Relaxed crystal structures

Zr5Zn39 (C2/m), relaxed in r2SCAN:
{"group": "C2/m", "cell": {"a": 17.636, "b": 8.483, "c": 12.362, "beta": 134.42}, "sites": [["Zr", "2a", 0, 0, 0], ["Zr", "4i", 0.2289, 0, 0.6539], ["Zr", "4i", 0.4282, 0, 0.2097], ["Zn", "2c", 0, 0, 0.5], ["Zn", "4e", 0.25, 0.25, 0], ["Zn", "4f", 0.25, 0.25, 0.5], ["Zn", "4i", 0.1214, 0, 0.3401], ["Zn", "4i", 0.2147, 0, 0.0911], ["Zn", "4i", 0.2203, 0, 0.8787], ["Zn", "4i", 0.3442, 0, 0.5583], ["Zn", "4i", 0.4044, 0, 0.4212], ["Zn", "8j", 0.0574, 0.1532, 0.8367], ["Zn", "8j", 0.0727, 0.3377, 0.1999], ["Zn", "8j", 0.0755, 0.238, 0.4432], ["Zn", "8j", 0.1223, 0.3416, 0.0488], ["Zn", "8j", 0.1268, 0.2325, 0.7025], ["Zn", "8j", 0.2178, 0.1544, 0.2726]]}

Zr6Zn23Si (Fm-3m), relaxed in r2SCAN:
{"group": "Fm-3m", "cell": {"a": 12.271}, "sites": [["Zr", "24e", 0.2885, 0, 0], ["Zn", "4a", 0, 0, 0], ["Zn", "24d", 0, 0.25, 0.25], ["Zn", "32f", 0.1238, 0.1238, 0.1238], ["Zn", "32f", 0.3341, 0.3341, 0.3341], ["Si", "4b", 0.5, 0.5, 0.5]]}

ZrNiZn5 (P4/mmm), relaxed in r2SCAN:
{"group": "P4/mmm", "cell": {"a": 4.139, "c": 6.351}, "sites": [["Zr", "1a", 0, 0, 0], ["Ni", "1b", 0, 0, 0.5], ["Zn", "1c", 0.5, 0.5, 0], ["Zn", "4i", 0, 0.5, 0.299]]}

ZrZn (Pm-3m), relaxed in LDA:
{"group": "Pm-3m", "cell": {"a": 3.26}, "sites": [["Zr", "1a", 0, 0, 0], ["Zn", "1b", 0.5, 0.5, 0.5]]}

ZrZn3 (P63/mmc), relaxed in LDA:
{"group": "P6_3/mmc", "cell": {"a": 5.753, "c": 4.226}, "sites": [["Zr", "2c", "1/3", "2/3", 0.25], ["Zn", "6h", 0.8441, 0.6882, 0.25]]}

ZrZn2Ga (P4/mmm), relaxed in r2SCAN:
{"group": "P4/mmm", "cell": {"a": 3.99, "c": 4.119}, "sites": [["Zr", "1a", 0, 0, 0], ["Zn", "2e", 0, 0.5, 0.5], ["Ga", "1c", 0.5, 0.5, 0]]}

Zr2Zn3Ga (Fmmm), relaxed in r2SCAN:
{"group": "Fmmm", "cell": {"a": 6.49, "b": 8.531, "c": 14.773}, "sites": [["Zr", "8f", 0.25, 0.25, 0.25], ["Zr", "8g", 0.2484, 0, 0], ["Zn", "8i", 0, 0, 0.1658], ["Zn", "16m", 0, 0.2489, 0.0828], ["Ga", "8i", 0, 0, 0.3337]]}

ZrTaZn6 (P4/mmm), relaxed in r2SCAN:
{"group": "P4/mmm", "cell": {"a": 3.964, "c": 7.898}, "sites": [["Zr", "1a", 0, 0, 0], ["Ta", "1b", 0, 0, 0.5], ["Zn", "1c", 0.5, 0.5, 0], ["Zn", "1d", 0.5, 0.5, 0.5], ["Zn", "4i", 0, 0.5, 0.2585]]}

Zr3TaZn8 (R3m), relaxed in r2SCAN:
{"group": "R3m", "cell": {"a": 5.153, "c": 25.091}, "sites": [["Zr", "3a", 0, 0, 0], ["Zr", "3a", 0, 0, 0.1256], ["Zr", "3a", 0, 0, 0.5021], ["Ta", "3a", 0, 0, 0.6236], ["Zn", "3a", 0, 0, 0.3127], ["Zn", "3a", 0, 0, 0.8128], ["Zn", "9b", 0.166, 0.834, 0.8981], ["Zn", "9b", 0.1683, 0.8317, 0.3942]]}

Mg3ZrZn4 (P4/mmm), relaxed in r2SCAN:
{"group": "P4/mmm", "cell": {"a": 4.488, "c": 6.898}, "sites": [["Mg", "1a", 0, 0, 0], ["Mg", "1b", 0, 0, 0.5], ["Mg", "1c", 0.5, 0.5, 0], ["Zr", "1d", 0.5, 0.5, 0.5], ["Zn", "4i", 0, 0.5, 0.2458]]}

ScMg3Zn4 (P4/mmm), relaxed in r2SCAN:
{"group": "P4/mmm", "cell": {"a": 4.501, "c": 6.91}, "sites": [["Mg", "1a", 0, 0, 0], ["Mg", "1b", 0, 0, 0.5], ["Mg", "1c", 0.5, 0.5, 0], ["Sc", "1d", 0.5, 0.5, 0.5], ["Zn", "4i", 0, 0.5, 0.2486]]}
